Relaxed surfaces of CrCoP (Pnma)

Miller indices refer to the conventional cell with roughly a = 5.8 Å, b = 3.5 Å, c = 6.7 Å. A slab's termination, or an adsorbate's site, needn't be the most stable one. Unless it was free, the lattice is the bulk crystal's, which may come from another functional.

A (210) slab (20 Co, 20 Cr and 20 P atoms, net moment 33.5 μB), relaxed in r2SCAN with the first 20 atoms held:
60
Lattice="6.667 0 0 -0.0442 9.1649 0 0 0 24.668" pbc="T T F"
Cr 4.434 4.012 10.513
Cr 5.455 8.589 10.518
P 5.842 6.146 10.701
P 4.163 1.509 10.765
P 2.435 7.646 11.648
P 0.807 3.033 11.686
Cr 1.139 0.593 11.864
Cr 2.212 5.155 11.888
Co 2.895 2.575 12.235
Co 0.425 7.133 12.264
Co 6.206 4.739 12.387
Co 3.768 0.098 12.457
Cr 5.499 2.126 12.773
Cr 4.434 6.713 12.767
P 4.163 4.211 13.02
P 5.842 8.847 12.955
P 2.479 1.183 13.903
P 0.807 5.734 13.94
Cr 1.139 3.295 14.118
Cr 2.212 7.857 14.142
P 2.422 2.246 7.117
P 0.766 6.783 7.148
Cr 1.138 4.365 7.401
Cr 2.096 8.964 7.408
Co 0.406 1.72 7.835
Co 2.841 6.354 7.801
Co 6.213 8.488 7.926
Co 3.686 3.799 8.005
Cr 4.458 1.282 8.265
P 5.805 3.431 8.331
Cr 5.422 5.865 8.254
P 4.125 7.982 8.38
P 0.819 0.319 9.448
P 2.461 4.938 9.386
Cr 2.183 2.437 9.648
Cr 1.105 7.038 9.62
Co 0.379 4.415 9.998
Co 2.866 9.02 9.985
Co 6.198 2.031 10.139
Co 3.731 6.576 10.209
Co 0.457 0.654 14.516
Co 2.886 5.267 14.466
Co 3.751 2.824 14.706
Co 6.198 7.446 14.655
Cr 4.504 0.274 15.013
Cr 5.495 4.863 15.008
P 5.877 2.388 15.169
P 4.132 6.913 15.264
P 2.462 3.888 16.288
Cr 1.15 5.983 16.345
P 0.835 8.454 16.306
Cr 2.238 1.418 16.394
Co 0.369 3.411 16.695
Co 2.928 8.024 16.717
Co 6.239 1.012 16.834
Co 3.795 5.501 16.859
Cr 4.523 2.919 17.198
Cr 5.488 7.542 17.18
P 4.245 0.457 17.548
P 5.861 5.13 17.5

A (112) slab (20 Co, 20 Cr and 20 P atoms, net moment 30.1 μB), relaxed in r2SCAN with the first 19 atoms held:
60
Lattice="6.8455 0 0 -3.1856 8.9761 0 0 0 24.3847" pbc="T T F"
P -1.632 5.921 10.431
Co -0.47 1.918 10.52
P 0.918 3.673 10.461
Co 4.08 2.133 11.623
P 2.681 0.396 11.69
P 2.075 7.073 11.698
Cr -2.874 8.672 11.908
Cr -1.011 4.124 12.073
Co 1.545 4.969 12.134
Co 3.962 6.01 12.262
Cr -0.369 6.891 12.324
Cr 1.474 2.313 12.445
P 5.955 1.652 12.703
P 3.406 3.9 12.673
Co 1.381 8.873 12.761
Co 2.272 0.112 13.865
P 0.266 5.052 13.94
P -2.313 7.351 13.931
Cr 2.163 6.651 14.149
P 2.054 2.143 7.221
P -0.591 4.465 7.168
Co 0.786 6.145 7.248
Cr 3.974 3.709 7.396
Cr 2.571 8.194 7.637
Co 1.445 0.117 7.734
Co 3.861 1.09 7.829
Cr -0.441 2.027 7.824
Cr -1.828 6.399 7.967
P 0.105 7.982 8.034
P 2.734 5.711 8.098
Co 1.337 3.931 8.26
P 4.488 2.403 9.439
Co -0.954 4.132 9.374
P 0.221 0.113 9.464
Cr 2.124 1.739 9.69
Cr 0.804 6.133 9.808
Co 3.346 6.983 9.913
Co -1.062 8.023 10.005
Cr 1.411 8.91 10.071
Cr 3.273 4.339 10.199
Cr 4.044 2.111 14.359
Co -0.284 2.966 14.369
Co 2.139 3.996 14.495
Cr 4.657 4.863 14.607
Cr 6.518 0.292 14.693
P 1.592 1.881 14.907
Co -0.426 6.841 14.983
P 0.948 8.624 14.955
Co 4.118 7.065 16.103
P 5.369 3.027 16.327
P 2.693 5.329 16.286
Cr 0.388 4.66 16.366
Cr 2.263 0.062 16.627
Co 4.79 0.938 16.569
Co 0.347 1.92 16.666
Cr 2.877 2.877 16.753
Cr 1.514 7.333 16.951
Co 4.656 4.893 17.173
P -0.784 6.597 17.209
P 3.45 8.861 17.17

A (101) slab (12 Co, 12 Cr and 12 P atoms, net moment 21 μB), relaxed in r2SCAN with the first 12 atoms held:
36
Lattice="3.5184 0 0 0 8.851 0 0 0 26.3171" pbc="T T F"
P 0.88 1.612 11.582
Cr 2.639 3.478 11.563
Cr 0.88 8.084 11.792
Co 2.639 6.116 12.221
P 0.88 4.872 12.728
Co 2.639 1.054 12.837
Co 0.88 2.797 13.467
P 2.639 7.869 13.57
Co 0.88 6.629 14.114
Cr 2.639 4.633 14.473
P 2.639 2.216 14.723
Cr 0.88 0.365 14.754
P 0.88 6.614 7.142
Cr 2.639 8.385 7.278
Cr 0.88 4.237 7.43
Co 2.639 2.208 7.856
P 0.88 1.011 8.181
Co 2.639 6.082 8.387
P 2.639 3.997 9.107
Co 0.88 7.772 9.115
Co 0.88 2.762 9.7
Cr 2.639 0.783 10.035
Cr 0.88 5.341 10.312
P 2.639 7.205 10.315
P 0.88 5.474 15.987
Cr 2.639 7.336 16.01
Cr 0.88 3.092 16.245
Co 2.639 1.116 16.62
Co 2.639 4.938 17.203
P 0.88 8.75 17.183
Co 0.88 6.66 17.873
P 2.639 2.873 18.061
Co 0.88 1.667 18.454
Cr 2.639 8.411 18.827
Cr 0.88 4.336 19.127
P 2.639 6.073 19.171

A (100) slab (8 Co, 8 Cr and 8 P atoms, net moment 12.6 μB), relaxed in r2SCAN with the first 10 atoms held:
24
Lattice="3.5184 0 0 0 6.667 0 0 0 25.7399" pbc="T T F"
Co 0.88 0.461 10.758
P 2.639 5.86 11.312
P 0.88 2.504 11.582
Co 2.639 3.772 12.027
Cr 2.639 1.168 12.728
Cr 0.88 5.528 13.012
Co 0.88 2.899 13.785
P 2.639 4.188 14.2
P 0.88 0.781 14.433
Co 2.639 6.198 15.002
Cr 0.88 5.568 7.303
Co 0.88 3.001 8.054
P 2.639 4.223 8.166
P 0.88 0.895 8.525
Co 2.639 6.325 9.124
Cr 2.639 2.173 9.791
Cr 0.88 4.495 10.121
Cr 2.639 2.139 15.64
Cr 0.88 4.433 16.006
Co 0.88 0.416 16.614
P 2.639 5.732 17.207
P 0.88 2.435 17.678
Co 2.639 3.632 17.707
Cr 2.639 1.057 18.376
